Relaxed structures: I4/mmm K2HgO2(001) on P63mc ZnO(11-20)

2 cells of K2HgO2(001) on 1 of ZnO(11-20), with [110] along [0001]; the film is strained by +2.7% and −4.6% in the plane and +0.8% along its normal. The learned potential PET-MAD placed the film on the substrate, for up to three pairs of terminations. DFT then relaxed up to 6 Å on each side of the interface, with the rest of the substrate held and the rest of the film rigid, and the same atoms of each slab alone.

The interface (6 Hg, 12 K, 40 O and 28 Zn atoms), relaxed in r2SCAN+rVV10:
86
Lattice="5.2019 0 0 0 5.5981 0 0 0 56" pbc="T T F"
O 3.242 0.98 7.214
O 0.642 4.628 7.216
Zn 5.065 0.711 7.46
Zn 2.465 4.895 7.462
O 0.631 1.843 8.836
Zn 2.601 1.911 8.785
Zn 0 3.692 8.783
O 3.232 3.761 8.835
O 3.218 0.95 10.432
O 0.618 4.651 10.433
Zn 5.193 0.916 10.466
Zn 2.592 4.683 10.467
O 0.627 1.866 12.055
Zn 2.603 1.866 12.055
Zn 0.002 3.732 12.055
O 3.228 3.732 12.055
Zn 0.002 0.933 13.671
O 3.228 0.933 13.671
O 0.627 4.665 13.671
Zn 2.603 4.665 13.671
O 0.627 1.866 15.287
Zn 2.603 1.866 15.287
Zn 0.002 3.732 15.287
O 3.228 3.732 15.287
Zn 0.002 0.933 16.903
O 3.228 0.933 16.903
O 0.627 4.665 16.903
Zn 2.603 4.665 16.903
O 0.627 1.866 18.519
Zn 2.603 1.866 18.519
Zn 0.002 3.732 18.519
O 3.228 3.732 18.519
Zn 0.002 0.933 20.135
O 3.228 0.933 20.135
O 0.627 4.665 20.135
Zn 2.603 4.665 20.135
O 0.627 1.866 21.751
Zn 2.603 1.866 21.751
Zn 0.002 3.732 21.751
O 3.228 3.732 21.751
O 3.227 0.932 23.367
Zn 5.199 0.926 23.353
O 0.626 4.663 23.369
Zn 2.598 4.669 23.354
O 0.642 1.87 24.938
O 3.243 3.721 24.938
Zn 2.612 1.862 24.993
Zn 0.011 3.729 24.993
Zn 0.006 0.927 26.546
Zn 2.607 4.66 26.547
O 3.241 0.915 26.621
O 0.639 4.672 26.623
O 0.684 1.903 28.046
O 3.285 3.683 28.046
Zn 2.572 1.921 28.168
Zn 5.173 3.664 28.169
K 0.069 1.201 30.246
K 2.67 4.373 30.25
O 2.691 1.503 30.339
O 0.089 4.078 30.339
Hg 2.7 1.486 32.316
Hg 0.099 4.072 32.315
O 2.697 1.4 34.284
O 0.096 4.135 34.284
K 0.096 1.37 34.715
K 2.697 4.169 34.715
K 2.696 1.37 36.948
K 0.095 4.169 36.948
O 0.096 1.366 37.371
O 2.697 4.165 37.371
Hg 0.095 1.367 39.358
Hg 2.696 4.166 39.358
O 0.096 1.368 41.345
O 2.697 4.167 41.345
K 2.697 1.37 41.767
K 0.096 4.169 41.767
K 0.095 1.37 44
K 2.696 4.169 44
O 2.693 1.364 44.414
O 0.092 4.163 44.414
Hg 2.699 1.37 46.386
Hg 0.098 4.169 46.386
O 2.703 1.371 48.36
O 0.102 4.17 48.36
K 0.102 1.374 48.82
K 2.703 4.173 48.82

The strained slab of I4/mmm K2HgO2(001) alone (6 Hg, 12 K and 12 O atoms), relaxed in r2SCAN+rVV10:
30
Lattice="5.2019 0 0 0 5.5981 0 0 0 32" pbc="T T F"
K 0.115 1.373 6.565
K 2.716 4.171 6.564
O 2.716 1.373 6.992
O 0.116 4.172 6.992
Hg 2.712 1.366 8.962
Hg 0.111 4.165 8.962
O 2.707 1.358 10.93
O 0.106 4.159 10.93
K 0.106 1.362 11.357
K 2.707 4.161 11.357
K 2.706 1.362 13.59
K 0.105 4.161 13.59
O 0.106 1.358 14.014
O 2.707 4.157 14.014
Hg 0.105 1.358 16
Hg 2.705 4.157 16
O 0.106 1.359 17.988
O 2.707 4.159 17.988
K 2.707 1.362 18.409
K 0.106 4.161 18.409
K 0.105 1.362 20.642
K 2.706 4.161 20.642
O 2.703 1.356 21.056
O 0.102 4.155 21.056
Hg 2.709 1.361 23.028
Hg 0.108 4.16 23.028
O 2.713 1.363 25.002
O 0.112 4.162 25.002
K 0.112 1.365 25.462
K 2.713 4.165 25.462
